Relaxed structures from a DFT study of interstitial Cu at the Lomer edge dislocation in Si (Fd-3m)

They can include metastable forms and reference structures, such as a clean host or a free molecule. Learned potentials proposed many of the starting structures, and made any amorphous part.

The defect in the dipole's cell (CuSi560, charge +1), relaxed in r2SCAN:
561
Lattice="19.118 -19.3038 -1.9265 19.1181 19.3038 1.9234 0 0 15.3992" pbc="T T T"
Si 19.204 -17.243 -0.002
Si 21.22 -15.863 -0.003
Si 17.395 -15.836 -0.003
Si 15.893 -11.678 -0.002
Si 19.627 -11.739 -0.003
Si 23.466 -11.735 -0.005
Si 12.126 -11.554 -0.001
Si 25.446 -10.374 -0.008
Si 10.194 -10.29 -0.001
Si 14.049 -10.291 -0.001
Si 17.782 -10.318 -0.002
Si 21.55 -10.346 -0.004
Si 8.273 -6.472 -0.001
Si 12.114 -6.471 -0.001
Si 15.824 -6.31 -0.002
Si 19.526 -6.195 -0.003
Si 23.389 -6.169 -0.004
Si 27.335 -6.042 -0.012
Si 31.273 -6.031 0.003
Si 10.193 -5.238 -0.001
Si 6.491 -5.023 -0.001
Si 13.897 -5.023 -0.002
Si 17.575 -4.815 -0.002
Si 21.389 -4.806 -0.003
Si 25.278 -4.74 -0.008
Si 33.348 -4.741 -0.013
Si 29.294 -4.577 -0.018
Si 9.003 -1.245 -0.002
Si 11.384 -1.245 -0.001
Si 5.414 -0.765 -0.001
Si 14.975 -0.765 -0.002
Si 1.546 -0.708 -0.003
Si 18.845 -0.71 -0.002
Si 22.716 -0.666 -0.004
Si 35.917 -0.653 -0.012
Si 26.652 -0.531 -0.012
Si 18.865 -18.581 1.928
Si 17.58 -14.481 1.923
Si 21.396 -14.494 1.923
Si 19.533 -13.105 1.922
Si 23.397 -13.136 1.921
Si 15.827 -12.989 1.924
Si 10.194 -9.011 1.924
Si 14.049 -9.008 1.924
Si 17.781 -8.983 1.923
Si 21.547 -8.956 1.922
Si 25.439 -8.943 1.918
Si 29.304 -8.946 1.916
Si 8.262 -7.746 1.924
Si 12.125 -7.746 1.924
Si 15.892 -7.622 1.923
Si 19.624 -7.561 1.922
Si 23.464 -7.571 1.92
Si 27.369 -7.5 1.904
Si 10.193 -3.993 1.924
Si 6.584 -3.723 1.924
Si 13.803 -3.722 1.923
Si 17.384 -3.46 1.922
Si 21.206 -3.438 1.922
Si 25.137 -3.348 1.921
Si 33.537 -3.324 1.902
Si 29.219 -3.092 1.893
Si 8.505 -2.477 1.923
Si 11.882 -2.478 1.924
Si 4.99 -2.097 1.924
Si 15.398 -2.098 1.923
Si 19.191 -2.052 1.923
Si 23.04 -2.016 1.922
Si 35.623 -1.981 1.934
Si 26.992 -1.86 1.933
Si 31.594 -1.796 1.91
Si 7.94 1.894 1.923
Si 12.448 1.893 1.923
Si 3.94 2.022 1.924
Si 16.45 2.02 1.923
Si 20.307 2.055 1.923
Si 24.101 2.105 1.923
Si 34.525 2.111 1.92
Si 27.622 2.483 1.922
Si 31.004 2.482 1.923
Si 10.194 3.108 1.923
Si 6.045 3.343 1.923
Si 14.343 3.34 1.923
Si 18.289 3.437 1.923
Si 22.114 3.464 1.923
Si 25.699 3.726 1.923
Si 32.924 3.729 1.922
Si 29.313 3.995 1.922
Si 8.253 7.477 1.921
Si 12.13 7.475 1.92
Si 16.041 7.564 1.921
Si 19.882 7.561 1.922
Si 23.614 7.624 1.922
Si 27.381 7.749 1.923
Si 10.192 8.915 1.916
Si 14.058 8.923 1.916
Si 17.957 8.952 1.919
Si 21.724 8.985 1.922
Si 25.457 9.011 1.923
Si 23.682 12.993 1.922
Si 16.12 13.132 1.916
Si 19.98 13.108 1.922
Si 18.117 14.498 1.919
Si 21.931 14.488 1.922
Cu 31.318 -3.993 2.776
Si 21.221 -15.862 3.849
Si 15.893 -11.678 3.849
Si 19.627 -11.739 3.848
Si 23.466 -11.734 3.847
Si 12.126 -11.554 3.849
Si 25.447 -10.373 3.847
Si 10.194 -10.29 3.849
Si 14.049 -10.291 3.849
Si 17.782 -10.318 3.848
Si 21.55 -10.346 3.847
Si 8.273 -6.472 3.849
Si 12.114 -6.471 3.849
Si 15.824 -6.31 3.848
Si 19.526 -6.195 3.848
Si 23.386 -6.172 3.847
Si 27.312 -6.073 3.834
Si 10.193 -5.238 3.849
Si 6.491 -5.023 3.849
Si 13.896 -5.023 3.848
Si 17.575 -4.815 3.848
Si 21.388 -4.806 3.848
Si 25.273 -4.74 3.848
Si 9.003 -1.245 3.848
Si 11.384 -1.245 3.849
Si 5.414 -0.765 3.849
Si 14.975 -0.765 3.848
Si 18.845 -0.71 3.848
Si 22.715 -0.666 3.849
Si 7.547 0.545 3.849
Si 12.841 0.544 3.848
Si 3.609 0.67 3.849
Si 16.782 0.668 3.848
Si 20.652 0.712 3.848
Si 28.119 1.252 3.849
Si 10.193 4.569 3.848
Si 6.169 4.74 3.848
Si 14.219 4.737 3.848
Si 18.112 4.807 3.848
Si 21.927 4.819 3.849
Si 25.608 5.026 3.848
Si 33.017 5.029 3.848
Si 29.313 5.241 3.847
Si 8.232 6.032 3.848
Si 12.156 6.03 3.847
Si 16.109 6.165 3.848
Si 19.975 6.196 3.848
Si 23.679 6.312 3.848
Si 27.391 6.474 3.847
Si 31.233 6.476 3.847
Si 17.963 10.34 3.845
Si 21.726 10.319 3.847
Si 25.457 10.294 3.848
Si 14.065 10.35 3.842
Si 16.041 11.718 3.831
Si 19.881 11.74 3.847
Si 23.614 11.681 3.847
Si 12.13 11.787 3.831
Si 22.123 15.843 3.848
Si 18.307 15.863 3.847
Si 20.318 17.256 3.847
Si 19.205 -17.241 3.854
Si 17.396 -15.834 3.85
Si 31.273 -6.12 3.862
Si 33.397 -4.742 3.872
Si 29.231 -4.571 3.878
Si 1.547 -0.708 3.851
Si 35.92 -0.645 3.867
Si 26.649 -0.524 3.867
Si 31.982 -0.508 3.868
Si 24.515 0.776 3.852
Si 34.115 0.789 3.853
Si 30.501 1.26 3.852
Si 18.855 -18.589 5.775
Si 17.581 -14.48 5.775
Si 21.396 -14.494 5.774
Si 19.533 -13.104 5.773
Si 23.397 -13.135 5.772
Si 15.826 -12.989 5.775
Si 10.194 -9.011 5.774
Si 14.049 -9.008 5.773
Si 17.781 -8.983 5.773
Si 21.547 -8.956 5.772
Si 25.441 -8.939 5.772
Si 29.304 -8.934 5.774
Si 8.262 -7.746 5.774
Si 12.125 -7.746 5.774
Si 15.892 -7.622 5.773
Si 19.624 -7.561 5.773
Si 23.465 -7.57 5.774
Si 27.369 -7.491 5.778
Si 10.193 -3.992 5.774
Si 6.584 -3.722 5.774
Si 13.804 -3.722 5.773
Si 17.386 -3.46 5.773
Si 21.21 -3.437 5.773
Si 25.154 -3.342 5.775
Si 33.475 -3.329 5.79
Si 29.297 -3.092 5.788
Si 8.505 -2.477 5.773
Si 11.882 -2.478 5.774
Si 4.989 -2.098 5.774
Si 15.399 -2.098 5.773
Si 19.194 -2.053 5.773
Si 23.048 -2.019 5.773
Si 35.583 -2.012 5.781
Si 27.04 -1.886 5.781
Si 31.571 -1.891 5.768
Si 7.94 1.894 5.774
Si 12.448 1.893 5.773
Si 3.94 2.022 5.775
Si 16.449 2.02 5.773
Si 20.306 2.055 5.773
Si 24.099 2.106 5.778
Si 34.527 2.114 5.78
Si 27.623 2.484 5.774
Si 31.002 2.488 5.779
Si 10.194 3.108 5.773
Si 6.046 3.342 5.774
Si 14.343 3.34 5.773
Si 18.289 3.437 5.773
Si 22.113 3.465 5.775
Si 25.699 3.726 5.773
Si 32.924 3.73 5.774
Si 29.311 3.999 5.775
Si 8.254 7.479 5.774
Si 12.13 7.476 5.773
Si 16.039 7.566 5.774
Si 19.881 7.562 5.773
Si 23.613 7.624 5.773
Si 27.381 7.748 5.773
Si 10.194 8.919 5.774
Si 14.056 8.927 5.774
Si 17.956 8.954 5.773
Si 21.724 8.985 5.773
Si 25.457 9.011 5.773
Si 23.683 12.993 5.772
Si 16.141 13.105 5.758
Si 19.983 13.105 5.773
Si 18.122 14.498 5.774
Si 21.932 14.488 5.773
Si 19.201 -17.246 7.7
Si 21.218 -15.865 7.698
Si 17.392 -15.839 7.697
Si 15.893 -11.677 7.699
Si 19.627 -11.738 7.698
Si 23.467 -11.733 7.697
Si 12.126 -11.553 7.699
Si 25.447 -10.372 7.698
Si 10.193 -10.29 7.699
Si 14.049 -10.291 7.699
Si 17.782 -10.317 7.698
Si 21.55 -10.345 7.698
Si 8.273 -6.472 7.699
Si 12.114 -6.471 7.698
Si 15.824 -6.31 7.698
Si 19.527 -6.195 7.697
Si 23.391 -6.167 7.698
Si 27.344 -6.033 7.697
Si 31.274 -6.02 7.717
Si 10.193 -5.238 7.699
Si 6.491 -5.023 7.699
Si 13.897 -5.023 7.698
Si 17.576 -4.815 7.698
Si 21.391 -4.806 7.698
Si 25.282 -4.739 7.699
Si 33.344 -4.738 7.706
Si 29.305 -4.568 7.704
Si 9.003 -1.245 7.698
Si 11.384 -1.245 7.699
Si 5.413 -0.766 7.699
Si 14.975 -0.765 7.698
Si 1.543 -0.709 7.7
Si 18.846 -0.71 7.698
Si 22.718 -0.666 7.699
Si 35.91 -0.659 7.704
Si 26.657 -0.536 7.705
Si 31.964 -0.538 7.697
Si 7.547 0.544 7.698
Si 12.841 0.544 7.698
Si 3.607 0.669 7.699
Si 16.782 0.668 7.698
Si 20.654 0.712 7.698
Si 24.523 0.77 7.7
Si 34.101 0.771 7.696
Si 28.119 1.248 7.697
Si 30.501 1.247 7.697
Si 10.193 4.569 7.698
Si 6.169 4.74 7.699
Si 14.218 4.737 7.698
Si 18.112 4.807 7.698
Si 21.927 4.819 7.699
Si 25.608 5.026 7.698
Si 33.016 5.029 7.7
Si 29.312 5.243 7.7
Si 8.232 6.032 7.699
Si 12.155 6.031 7.699
Si 16.11 6.165 7.699
Si 19.975 6.196 7.698
Si 23.679 6.312 7.698
Si 27.39 6.475 7.699
Si 31.233 6.477 7.698
Si 17.96 10.344 7.698
Si 21.726 10.319 7.698
Si 25.457 10.294 7.698
Si 14.064 10.362 7.7
Si 16.041 11.729 7.702
Si 19.882 11.741 7.699
Si 23.614 11.681 7.698
Si 22.121 15.843 7.698
Si 18.297 15.867 7.7
Si 20.314 17.252 7.698
Si 12.13 11.805 7.751
Si 18.854 -18.59 9.623
Si 17.58 -14.482 9.621
Si 21.396 -14.494 9.622
Si 19.532 -13.105 9.622
Si 23.396 -13.136 9.621
Si 15.826 -12.99 9.623
Si 10.194 -9.01 9.624
Si 14.049 -9.008 9.623
Si 17.781 -8.982 9.623
Si 21.549 -8.955 9.622
Si 25.446 -8.935 9.621
Si 29.31 -8.927 9.622
Si 8.262 -7.746 9.624
Si 12.125 -7.745 9.623
Si 15.892 -7.621 9.623
Si 19.625 -7.561 9.622
Si 23.466 -7.569 9.622
Si 27.373 -7.485 9.62
Si 10.193 -3.992 9.623
Si 6.584 -3.722 9.623
Si 13.804 -3.722 9.623
Si 17.386 -3.46 9.622
Si 21.212 -3.436 9.622
Si 25.158 -3.34 9.622
Si 33.467 -3.335 9.626
Si 29.308 -3.102 9.625
Si 8.505 -2.477 9.623
Si 11.882 -2.478 9.623
Si 4.988 -2.098 9.624
Si 15.4 -2.098 9.622
Si 19.195 -2.053 9.622
Si 23.051 -2.019 9.622
Si 35.574 -2.017 9.625
Si 27.051 -1.891 9.625
Si 31.568 -1.894 9.618
Si 7.939 1.894 9.623
Si 12.448 1.893 9.623
Si 3.939 2.022 9.624
Si 16.45 2.02 9.623
Si 20.307 2.055 9.623
Si 24.102 2.103 9.625
Si 34.522 2.104 9.621
Si 27.622 2.481 9.622
Si 31.002 2.479 9.623
Si 10.194 3.108 9.623
Si 6.045 3.342 9.623
Si 14.343 3.34 9.623
Si 18.289 3.437 9.623
Si 22.115 3.463 9.624
Si 25.7 3.724 9.623
Si 32.923 3.725 9.622
Si 29.312 3.994 9.622
Si 8.255 7.481 9.623
Si 12.13 7.479 9.623
Si 16.039 7.568 9.623
Si 19.88 7.563 9.623
Si 23.613 7.624 9.623
Si 27.38 7.749 9.623
Si 10.194 8.922 9.628
Si 14.057 8.929 9.627
Si 17.956 8.955 9.624
Si 21.724 8.985 9.623
Si 25.456 9.011 9.623
Si 23.682 12.993 9.622
Si 16.116 13.137 9.623
Si 19.979 13.108 9.624
Si 18.116 14.497 9.624
Si 21.93 14.488 9.623
Si 19.203 -17.244 11.545
Si 21.219 -15.864 11.546
Si 17.394 -15.837 11.546
Si 15.893 -11.678 11.548
Si 19.627 -11.739 11.547
Si 23.467 -11.733 11.545
Si 12.126 -11.554 11.548
Si 25.447 -10.371 11.544
Si 10.194 -10.29 11.548
Si 14.049 -10.291 11.548
Si 17.782 -10.318 11.547
Si 21.55 -10.346 11.546
Si 8.273 -6.472 11.549
Si 12.114 -6.471 11.548
Si 15.824 -6.309 11.548
Si 19.527 -6.194 11.547
Si 23.392 -6.167 11.546
Si 27.345 -6.035 11.543
Si 10.193 -5.237 11.548
Si 6.491 -5.023 11.548
Si 13.897 -5.022 11.548
Si 17.576 -4.815 11.547
Si 21.391 -4.806 11.547
Si 25.283 -4.74 11.545
Si 33.34 -4.743 11.545
Si 29.308 -4.573 11.543
Si 9.003 -1.245 11.548
Si 11.384 -1.246 11.548
Si 5.412 -0.766 11.548
Si 14.975 -0.765 11.547
Si 1.543 -0.708 11.548
Si 18.846 -0.71 11.547
Si 22.718 -0.666 11.547
Si 35.908 -0.662 11.547
Si 26.66 -0.539 11.548
Si 31.963 -0.538 11.538
Si 7.546 0.544 11.548
Si 12.841 0.543 11.548
Si 3.606 0.668 11.548
Si 16.782 0.667 11.547
Si 20.654 0.711 11.547
Si 24.525 0.768 11.548
Si 34.1 0.769 11.544
Si 28.12 1.247 11.547
Si 30.501 1.246 11.547
Si 10.193 4.57 11.548
Si 6.169 4.74 11.548
Si 14.218 4.738 11.548
Si 18.112 4.807 11.548
Si 21.927 4.819 11.547
Si 25.608 5.025 11.547
Si 33.016 5.027 11.546
Si 29.313 5.24 11.547
Si 8.232 6.034 11.549
Si 12.156 6.032 11.548
Si 16.109 6.166 11.549
Si 19.975 6.196 11.547
Si 23.68 6.312 11.547
Si 27.392 6.473 11.548
Si 31.233 6.475 11.547
Si 17.958 10.347 11.547
Si 21.725 10.32 11.547
Si 25.457 10.295 11.548
Si 14.059 10.369 11.549
Si 16.039 11.732 11.546
Si 19.88 11.741 11.548
Si 23.614 11.682 11.547
Si 22.12 15.844 11.548
Si 18.295 15.869 11.548
Si 20.312 17.251 11.547
Si 31.274 -6.031 11.55
Si 12.13 11.818 11.556
Si 18.862 -18.584 13.471
Si 17.58 -14.482 13.471
Si 21.395 -14.494 13.471
Si 19.532 -13.105 13.471
Si 23.396 -13.136 13.47
Si 15.826 -12.99 13.473
Si 10.194 -9.011 13.473
Si 14.049 -9.008 13.473
Si 17.781 -8.983 13.472
Si 21.548 -8.956 13.471
Si 25.444 -8.937 13.469
Si 29.31 -8.928 13.471
Si 8.262 -7.746 13.473
Si 12.125 -7.746 13.473
Si 15.892 -7.622 13.473
Si 19.625 -7.561 13.471
Si 23.465 -7.57 13.47
Si 27.371 -7.488 13.463
Si 10.193 -3.992 13.473
Si 6.584 -3.722 13.473
Si 13.804 -3.722 13.473
Si 17.386 -3.46 13.472
Si 21.211 -3.436 13.471
Si 25.155 -3.341 13.469
Si 33.469 -3.339 13.464
Si 29.304 -3.106 13.463
Si 8.505 -2.477 13.473
Si 11.882 -2.478 13.473
Si 4.988 -2.098 13.473
Si 15.4 -2.098 13.472
Si 19.194 -2.053 13.472
Si 23.05 -2.019 13.471
Si 35.576 -2.018 13.471
Si 27.048 -1.893 13.471
Si 31.565 -1.905 13.45
Si 7.939 1.894 13.472
Si 12.448 1.893 13.472
Si 3.94 2.022 13.472
Si 16.45 2.02 13.472
Si 20.307 2.055 13.471
Si 24.101 2.104 13.47
Si 34.525 2.108 13.464
Si 27.623 2.481 13.471
Si 31.003 2.48 13.471
Si 10.194 3.108 13.472
Si 6.045 3.342 13.472
Si 14.343 3.34 13.472
Si 18.289 3.436 13.472
Si 22.114 3.464 13.472
Si 25.7 3.725 13.472
Si 32.924 3.727 13.471
Si 29.313 3.994 13.473
Si 8.256 7.482 13.473
Si 12.13 7.481 13.472
Si 16.038 7.569 13.473
Si 19.88 7.563 13.472
Si 23.613 7.624 13.472
Si 27.381 7.748 13.472
Si 10.194 8.925 13.472
Si 14.056 8.932 13.472
Si 17.956 8.955 13.472
Si 21.724 8.985 13.472
Si 25.457 9.011 13.472
Si 23.682 12.994 13.472
Si 16.115 13.136 13.469
Si 19.979 13.109 13.472
Si 18.115 14.497 13.471
Si 21.93 14.488 13.472
Si 31.974 -0.526 15.342
Si 7.547 0.545 15.398
Si 12.841 0.544 15.397
Si 3.608 0.669 15.398
Si 16.782 0.668 15.397
Si 20.653 0.712 15.396
Si 24.518 0.773 15.396
Si 34.11 0.779 15.39
Si 28.118 1.249 15.398
Si 30.5 1.25 15.398
Si 10.193 4.568 15.396
Si 6.169 4.739 15.397
Si 14.219 4.737 15.397
Si 18.113 4.806 15.396
Si 21.928 4.818 15.397
Si 25.608 5.026 15.397
Si 33.016 5.028 15.396
Si 29.313 5.241 15.397
Si 8.231 6.031 15.395
Si 12.156 6.03 15.395
Si 16.11 6.163 15.395
Si 19.975 6.195 15.396
Si 23.68 6.312 15.397
Si 27.391 6.474 15.397
Si 31.233 6.476 15.396
Si 17.959 10.346 15.396
Si 21.725 10.32 15.397
Si 25.457 10.294 15.397
Si 14.059 10.368 15.398
Si 16.039 11.73 15.391
Si 19.881 11.741 15.396
Si 23.614 11.681 15.397
Si 12.131 11.82 15.398
Si 22.12 15.843 15.397
Si 18.297 15.869 15.395
Si 20.313 17.252 15.396
